Relaxed structures: Cmcm NiB(010) on I-42m Cu2CdGeTe4(001)

9 cells of NiB(010) on 2 of Cu2CdGeTe4(001), with [100] along [110]; the film is strained by −0.3% and −2.0% in the plane and +1.0% along its normal. The learned potential PET-MAD placed the film on the substrate, for up to three pairs of terminations. DFT then relaxed up to 6 Å on each side of the interface, with the rest of the substrate held and the rest of the film rigid, and the same atoms of each slab alone.

The interface (54 B, 8 Cd, 16 Cu, 8 Ge, 54 Ni and 32 Te atoms), relaxed in r2SCAN+rVV10:
172
Lattice="6.1527 6.1527 0 -6.1527 6.1527 0 0 0 46.08" pbc="T T F"
Cu -3.073 6.184 6.519
Cu 3.08 6.184 6.519
Te -1.225 1.585 6.56
Te 1.264 4.595 6.562
Te -1.225 7.737 6.56
Te 1.264 10.747 6.562
Cd -3.078 9.22 8.135
Cd 3.074 9.22 8.135
Ge -0.003 6.15 8.251
Ge 6.15 6.15 8.251
Te -1.479 4.692 9.858
Te 4.674 4.692 9.858
Te -4.682 7.609 9.86
Te 1.471 7.609 9.86
Cu 0 3.076 11.193
Cu -3.076 6.153 11.193
Cu 3.076 6.153 11.193
Cu 0 9.229 11.193
Te -1.626 1.626 12.533
Te -4.527 4.527 12.533
Te 1.626 4.527 12.533
Te -1.626 7.779 12.533
Cd 0 0 14.177
Ge -3.076 3.076 14.177
Ge 3.076 3.076 14.177
Cd 0 6.153 14.177
Te 1.626 1.626 15.821
Te -1.626 4.527 15.821
Te 4.527 4.527 15.821
Te 1.626 7.779 15.821
Cu 0 3.076 17.162
Cu -3.076 6.153 17.162
Cu 3.076 6.153 17.162
Cu 0 9.229 17.162
Te -1.45 1.45 18.502
Te -4.702 4.702 18.502
Te 1.45 4.702 18.502
Te -1.45 7.603 18.502
Ge 0 0 20.146
Cd -3.076 3.076 20.146
Cd 3.076 3.076 20.146
Ge 0 6.153 20.146
Te 1.45 1.45 21.79
Te -1.45 4.702 21.79
Te 4.702 4.702 21.79
Te 1.45 7.603 21.79
Cu 0 3.076 23.131
Cu -3.076 6.153 23.131
Cu 3.076 6.153 23.131
Cu 0 9.229 23.131
Te -1.571 1.595 24.441
Te 1.62 4.531 24.489
Te -1.584 7.727 24.478
Te 1.56 10.712 24.47
Ge -2.995 3.152 26.022
Cd 6.041 6.056 26.224
Cd 0.113 6.221 26.221
Ge -3.108 9.148 26.171
Te -2.004 4.968 27.662
Te 2.209 7.531 27.704
Te 1.247 1.721 27.901
Te -1.522 10.413 28.091
Cu 0.201 4.121 28.65
Cu 0.102 8.505 28.688
Ni 0.158 2.191 30.248
Ni -1.908 4.333 30.175
Ni 0.197 6.366 30.226
Ni -3.968 6.469 30.17
Ni -1.909 8.44 30.248
Ni 2.254 8.419 30.189
Ni 2.284 4.355 30.254
Ni 4.323 6.371 30.274
Ni 0.206 10.55 30.276
B -1.869 2.273 30.718
B 0.216 4.346 30.711
B -3.916 4.352 30.701
B -1.854 6.401 30.716
B 0.182 0.223 30.751
B 2.242 2.299 30.804
B 4.309 4.344 30.849
B 2.229 6.369 30.774
B 0.166 8.406 30.766
B -2.894 3.313 31.701
B 1.205 3.323 31.742
B -4.9 5.383 31.739
B -0.845 5.352 31.715
B -2.887 7.387 31.738
B -0.857 1.254 31.768
B 3.267 5.38 31.772
B 1.209 7.401 31.75
B -0.823 9.444 31.768
Ni -0.848 3.318 32.34
Ni -2.875 5.348 32.345
Ni 1.212 1.261 32.367
Ni 3.267 3.305 32.389
Ni 1.201 5.362 32.393
Ni 5.343 5.364 32.397
Ni -0.842 7.387 32.389
Ni 3.254 7.433 32.372
Ni 1.233 9.457 32.356
Ni -0.837 1.265 33.865
Ni -2.883 3.313 33.862
Ni 1.207 3.306 33.864
Ni -0.841 5.348 33.867
Ni -4.92 5.361 33.864
Ni 3.27 5.363 33.87
Ni -2.893 7.402 33.864
Ni 1.214 7.413 33.873
Ni -0.828 9.455 33.87
B 1.216 1.258 34.439
B -0.836 3.309 34.433
B 3.266 3.307 34.443
B -2.882 5.36 34.433
B 1.215 5.358 34.442
B 5.324 5.361 34.445
B -0.838 7.405 34.442
B 3.267 7.413 34.438
B 1.221 9.464 34.434
B 0.19 2.282 35.46
B -1.861 4.333 35.46
B 2.241 4.333 35.46
B -3.912 6.384 35.46
B 0.19 6.384 35.46
B 4.292 6.384 35.46
B -1.861 8.435 35.46
B 2.241 8.435 35.46
B 0.19 10.486 35.46
Ni 0.195 0.232 36.025
Ni -1.856 2.283 36.025
Ni 2.245 2.283 36.025
Ni -3.907 4.334 36.025
Ni 0.195 4.334 36.025
Ni 4.296 4.334 36.025
Ni -1.856 6.385 36.025
Ni 2.245 6.385 36.025
Ni 0.195 8.436 36.025
Ni 0.195 2.282 37.523
Ni -1.856 4.333 37.523
Ni 2.246 4.333 37.523
Ni -3.907 6.384 37.523
Ni 0.195 6.384 37.523
Ni 4.297 6.384 37.523
Ni -1.856 8.435 37.523
Ni 2.246 8.435 37.523
Ni 0.195 10.486 37.523
B 0.192 0.232 38.13
B -1.859 2.283 38.13
B 2.243 2.283 38.13
B -3.91 4.333 38.13
B 0.192 4.333 38.13
B 4.293 4.333 38.13
B -1.859 6.384 38.13
B 2.242 6.384 38.13
B 0.192 8.435 38.13
B -0.834 1.257 39.177
B -2.885 3.308 39.177
B 1.217 3.308 39.177
B -4.936 5.358 39.177
B -0.834 5.358 39.177
B 3.268 5.358 39.177
B -2.885 7.409 39.177
B 1.217 7.409 39.177
B -0.834 9.46 39.177
Ni 1.216 1.256 39.594
Ni -0.834 3.307 39.594
Ni 3.267 3.307 39.594
Ni -2.885 5.358 39.594
Ni 1.216 5.358 39.594
Ni 5.318 5.358 39.594
Ni -0.834 7.409 39.594
Ni 3.267 7.409 39.594
Ni 1.216 9.46 39.594

The strained slab of Cmcm NiB(010) alone (54 B and 54 Ni atoms), relaxed in r2SCAN+rVV10:
108
Lattice="6.1527 6.1527 0 -6.1527 6.1527 0 0 0 22.4" pbc="T T F"
Ni 0.191 2.273 6.547
Ni -1.86 4.323 6.547
Ni 2.242 4.323 6.547
Ni -3.911 6.374 6.547
Ni 0.191 6.374 6.547
Ni 4.293 6.374 6.547
Ni -1.86 8.425 6.547
Ni 2.242 8.425 6.547
Ni 0.191 10.476 6.547
B 0.191 0.222 6.954
B -1.86 2.273 6.954
B 2.242 2.273 6.954
B -3.911 4.324 6.954
B 0.191 4.324 6.954
B 4.293 4.324 6.954
B -1.86 6.374 6.954
B 2.242 6.374 6.954
B 0.191 8.425 6.954
B -0.834 1.247 7.996
B -2.885 3.298 7.996
B 1.217 3.298 7.996
B -4.936 5.349 7.996
B -0.834 5.349 7.996
B 3.267 5.349 7.996
B -2.885 7.4 7.996
B 1.217 7.4 7.996
B -0.834 9.45 7.996
Ni 1.217 1.247 8.627
Ni -0.834 3.298 8.627
Ni 3.268 3.298 8.627
Ni -2.885 5.349 8.627
Ni 1.217 5.349 8.627
Ni 5.319 5.349 8.627
Ni -0.834 7.4 8.627
Ni 3.268 7.4 8.627
Ni 1.217 9.451 8.627
Ni -0.834 1.247 10.113
Ni -2.885 3.298 10.113
Ni 1.217 3.298 10.113
Ni -4.936 5.349 10.113
Ni -0.834 5.349 10.113
Ni 3.268 5.349 10.113
Ni -2.885 7.4 10.113
Ni 1.217 7.4 10.113
Ni -0.834 9.451 10.113
B 1.218 1.248 10.687
B -0.833 3.299 10.687
B 3.268 3.299 10.687
B -2.884 5.349 10.687
B 1.218 5.349 10.687
B 5.319 5.349 10.687
B -0.833 7.4 10.687
B 3.268 7.4 10.687
B 1.218 9.451 10.687
B 0.191 2.272 11.708
B -1.86 4.323 11.708
B 2.242 4.323 11.708
B -3.911 6.374 11.708
B 0.191 6.374 11.708
B 4.293 6.374 11.708
B -1.86 8.425 11.708
B 2.242 8.425 11.708
B 0.191 10.476 11.708
Ni 0.195 0.222 12.273
Ni -1.855 2.273 12.273
Ni 2.246 2.273 12.273
Ni -3.906 4.324 12.273
Ni 0.195 4.324 12.273
Ni 4.297 4.324 12.273
Ni -1.855 6.375 12.273
Ni 2.246 6.375 12.273
Ni 0.195 8.426 12.273
Ni 0.196 2.272 13.77
Ni -1.855 4.323 13.77
Ni 2.247 4.323 13.77
Ni -3.906 6.374 13.77
Ni 0.196 6.374 13.77
Ni 4.298 6.374 13.77
Ni -1.855 8.425 13.77
Ni 2.247 8.425 13.77
Ni 0.196 10.476 13.77
B 0.192 0.222 14.378
B -1.859 2.273 14.378
B 2.243 2.273 14.378
B -3.909 4.324 14.378
B 0.192 4.324 14.378
B 4.294 4.324 14.378
B -1.859 6.374 14.378
B 2.243 6.374 14.378
B 0.192 8.425 14.378
B -0.833 1.247 15.425
B -2.884 3.298 15.425
B 1.218 3.298 15.425
B -4.935 5.348 15.425
B -0.833 5.348 15.425
B 3.269 5.348 15.425
B -2.884 7.399 15.425
B 1.218 7.399 15.425
B -0.833 9.45 15.425
Ni 1.217 1.246 15.842
Ni -0.834 3.297 15.842
Ni 3.268 3.297 15.842
Ni -2.885 5.348 15.842
Ni 1.217 5.348 15.842
Ni 5.319 5.348 15.842
Ni -0.834 7.399 15.842
Ni 3.268 7.399 15.842
Ni 1.217 9.45 15.842
